Relaxed structures: K0.5Na0.5SbO3/PbHfO3 on KNbO3(001)

Each layer is strained to the substrate's lattice, and an alloy is one ordered cell. In a superlattice, the layers' middles were held while the interfaces relaxed.

Bulk K0.5Na0.5SbO3, strained in its (001) plane, started from a⁻a⁻c⁻ tilts (K0.5Na0.5SbO3), relaxed in r2SCAN:
{"group": "P2/c", "cell": {"a": 5.652, "b": 5.652, "c": 7.762, "beta": 90.01}, "sites": [["K", "2e", 0, 0.4996, 0.75], ["Na", "2f", 0.5, 0.005, 0.25], ["O", "2e", 0, 0.0469, 0.75], ["O", "2f", 0.5, 0.4328, 0.75], ["O", "4g", 0.2543, 0.2459, 0.0293], ["O", "4g", 0.2554, 0.2448, 0.4707], ["Sb", "2a", 0, 0, 0], ["Sb", "2b", 0.5, 0.5, 0]]}

Bulk PbHfO3, strained in its (001) plane, started from a⁻a⁻c⁺ tilts (PbHfO3), relaxed in r2SCAN:
{"group": "Pnma", "cell": {"a": 5.652, "b": 8.431, "c": 5.652}, "sites": [["Hf", "4a", 0, 0, 0], ["O", "4c", 0.0061, 0.25, 0.0497], ["O", "8d", 0.1992, 0.0228, 0.699], ["Pb", "4c", 0.0148, 0.75, 0.5039]]}

A superlattice of the two layers (13 Hf, 5 K, 6 Na, 72 O, 13 Pb and 11 Sb atoms), relaxed in r2SCAN:
120
Lattice="5.652 0 0 0 5.652 0 0 -0.1569 48.8243" pbc="T T T"
O 4.473 4.106 0.119
O 0.157 0.269 1.921
K 2.871 5.633 1.92
O 2.636 2.703 1.974
Na 0.061 2.771 2.089
O 4.375 4.127 3.618
Sb 0.006 0.009 3.881
O 4.168 1.337 3.886
Sb 2.83 2.831 3.894
O 1.497 4.333 3.877
O 1.276 1.555 4.165
K 2.809 0.024 5.822
Na 5.607 2.881 5.83
O 3.113 2.995 5.833
O 5.485 5.378 5.833
O 1.28 1.546 7.483
Sb 0 0 7.773
O 4.151 1.326 7.786
Sb 2.826 2.826 7.773
O 1.501 4.326 7.76
O 4.372 4.106 8.062
K 2.844 -0.022 9.716
O 0.178 0.275 9.716
O 2.534 2.663 9.716
Na 0.043 2.772 9.716
O 4.372 4.106 11.37
O 4.151 1.326 11.647
Sb 0 0 11.659
Sb 2.826 2.826 11.659
O 1.501 4.326 11.672
O 1.28 1.546 11.949
K 2.808 0.022 13.603
Na 5.609 2.88 13.603
O 3.118 2.989 13.603
O 5.474 5.377 13.603
O 1.275 1.547 15.263
Sb 5.649 -0.002 15.548
Sb 2.824 2.825 15.547
O 1.495 4.322 15.542
O 4.151 1.328 15.568
O 4.367 4.107 15.835
Na 0.049 2.76 17.434
K 2.843 -0.028 17.489
O 0.173 0.28 17.498
O 2.523 2.661 17.498
O 4.41 4.057 19.113
Sb 5.644 -0.026 19.442
Sb 2.841 2.82 19.441
O 4.107 1.266 19.463
O 1.552 4.363 19.487
O 1.283 1.531 19.749
Na 5.598 2.863 21.44
O 3.062 2.984 21.373
O 5.47 5.413 21.373
Pb 2.791 0.016 21.53
O 1.11 1.696 23.235
Hf 5.642 -0.009 23.483
O 3.916 1.091 23.522
Hf 2.812 2.816 23.483
O 1.721 4.548 23.489
O 4.502 3.956 23.684
Pb 2.79 0.001 25.571
O 0.169 0.121 25.581
O 2.641 2.669 25.581
Pb 0.039 2.762 25.578
O 4.561 1.698 27.646
O 3.942 4.501 27.573
Hf 0.004 -0.03 27.698
Hf 2.824 2.783 27.699
O 1.107 3.897 27.735
O 1.727 1.065 27.861
Pb 2.884 -0.077 29.818
O 3.004 2.832 29.815
Pb 5.599 2.804 29.798
O 5.478 5.551 29.815
O 1.098 1.667 31.837
O 1.728 4.493 31.837
Hf 0 -0.06 31.933
Hf 2.826 2.766 31.933
O 3.924 1.038 32.028
O 4.554 3.864 32.028
O 0.182 -0.072 34.044
Pb 2.769 -0.072 34.044
Pb 0.057 2.754 34.044
O 2.644 2.754 34.044
O 4.554 1.643 36.06
O 3.924 4.469 36.06
Hf 0 -0.084 36.156
Hf 2.826 2.742 36.156
O 1.728 1.014 36.251
O 1.098 3.84 36.251
Pb 2.883 -0.097 38.267
O 5.47 -0.097 38.267
O 3.008 2.729 38.267
Pb 5.595 2.729 38.267
O 1.096 1.616 40.253
O 1.718 4.435 40.331
Hf 5.65 -0.109 40.375
O 3.915 0.979 40.446
Hf 2.826 2.714 40.379
O 4.542 3.824 40.497
Pb 2.782 -0.074 42.467
O 0.166 -0.008 42.498
O 2.656 2.576 42.488
Pb 0.063 2.66 42.506
O 3.942 4.412 44.441
Hf 0.007 -0.142 44.593
O 4.563 1.584 44.59
Hf 2.839 2.695 44.607
O 1.096 3.776 44.616
O 1.728 0.964 44.761
Pb 5.623 2.717 46.702
O 3.002 2.828 46.683
O 5.531 5.33 46.731
Pb 2.847 5.481 46.715
O 1.308 1.31 48.502
O 4.177 1.086 48.66
O 1.536 4.238 48.669
Hf 2.858 2.666 48.797
Sb 0.028 5.487 48.772
